Relaxed structures: F-43m ScPtSb(110) on Fm-3m PbSe(110)

1 cell of ScPtSb(110) on 1 of PbSe(110), with [1-10] along [1-10]; the film is strained by −3.0% and −3.0% in the plane and +2.6% along its normal. The learned potential PET-MAD placed the film on the substrate, for up to three pairs of terminations. DFT then relaxed up to 6 Å on each side of the interface, with the rest of the substrate held and the rest of the film rigid, and the same atoms of each slab alone.

The interface (11 Pb, 10 Pt, 10 Sb, 10 Sc and 11 Se atoms), relaxed in r2SCAN+rVV10:
52
Lattice="4.3452 0 0 0 6.145 0 0 0 60.48" pbc="T T F"
Pb 0.002 0.197 7.823
Se 4.342 2.986 7.786
Pb 2.17 3.083 9.729
Se 2.174 6.138 9.754
Pb 0.001 0.026 12.137
Se 0.002 3.039 12.138
Se 2.173 0 14.219
Pb 2.173 3.072 14.219
Pb 0 0 16.392
Se 0 3.072 16.392
Se 2.173 0 18.564
Pb 2.173 3.072 18.564
Pb 0 0 20.737
Se 0 3.072 20.737
Se 2.173 0 22.91
Pb 2.173 3.072 22.91
Pb 0.001 0.017 25.121
Se 0.001 3.081 25.192
Se 2.174 6.123 27.189
Pb 2.174 3.168 27.281
Pb 0.003 0.206 29.446
Se 0.002 3.193 29.74
Sc 2.177 3.096 31.673
Sb 2.177 0.169 31.81
Pt 0.005 4.718 31.965
Sc 0.005 0.081 34.127
Pt 2.178 1.665 34.109
Sb 0.005 3.19 34.119
Sb 2.179 0.141 36.404
Sc 2.179 3.155 36.401
Pt 0.006 4.708 36.403
Sc 0.005 0.079 38.697
Pt 2.18 1.637 38.697
Sb 0.007 3.212 38.697
Sb 2.18 0.14 40.996
Sc 2.178 3.152 40.996
Pt 0.008 4.71 40.996
Sc 0.005 0.079 43.295
Pt 2.18 1.637 43.295
Sb 0.007 3.212 43.295
Sb 2.18 0.14 45.595
Sc 2.178 3.152 45.594
Pt 0.008 4.71 45.594
Sc 0.005 0.079 47.893
Pt 2.18 1.637 47.893
Sb 0.007 3.212 47.894
Sb 2.179 0.125 50.18
Sc 2.18 3.168 50.194
Pt 0.005 4.716 50.186
Pt 2.18 1.742 52.313
Sc 0.007 0.158 52.413
Sb 0.005 3.33 52.692

The strained slab of F-43m ScPtSb(110) alone (10 Pt, 10 Sb and 10 Sc atoms), relaxed in r2SCAN+rVV10:
30
Lattice="4.3452 0 0 0 6.145 0 0 0 34.56" pbc="T T F"
Sb 2.184 0.295 6.724
Sc 2.184 3.261 7.028
Pt 0.011 4.814 7.138
Sc 0.011 0.101 9.227
Sb 0.011 3.199 9.248
Pt 2.184 1.679 9.26
Sb 2.184 0.143 11.527
Sc 2.184 3.161 11.537
Pt 0.011 4.71 11.536
Sc 0.011 0.077 13.825
Pt 2.185 1.635 13.825
Sb 0.012 3.21 13.825
Sb 2.185 0.137 16.125
Sc 2.183 3.15 16.124
Pt 0.013 4.707 16.124
Sc 0.011 0.077 18.423
Pt 2.185 1.635 18.423
Sb 0.012 3.21 18.424
Sb 2.185 0.137 20.723
Sc 2.183 3.15 20.722
Pt 0.013 4.707 20.722
Sc 0.011 0.077 23.022
Pt 2.185 1.635 23.021
Sb 0.012 3.21 23.022
Sb 2.184 0.122 25.308
Sc 2.185 3.166 25.322
Pt 0.01 4.714 25.314
Pt 2.185 1.739 27.442
Sc 0.012 0.156 27.542
Sb 0.01 3.327 27.821
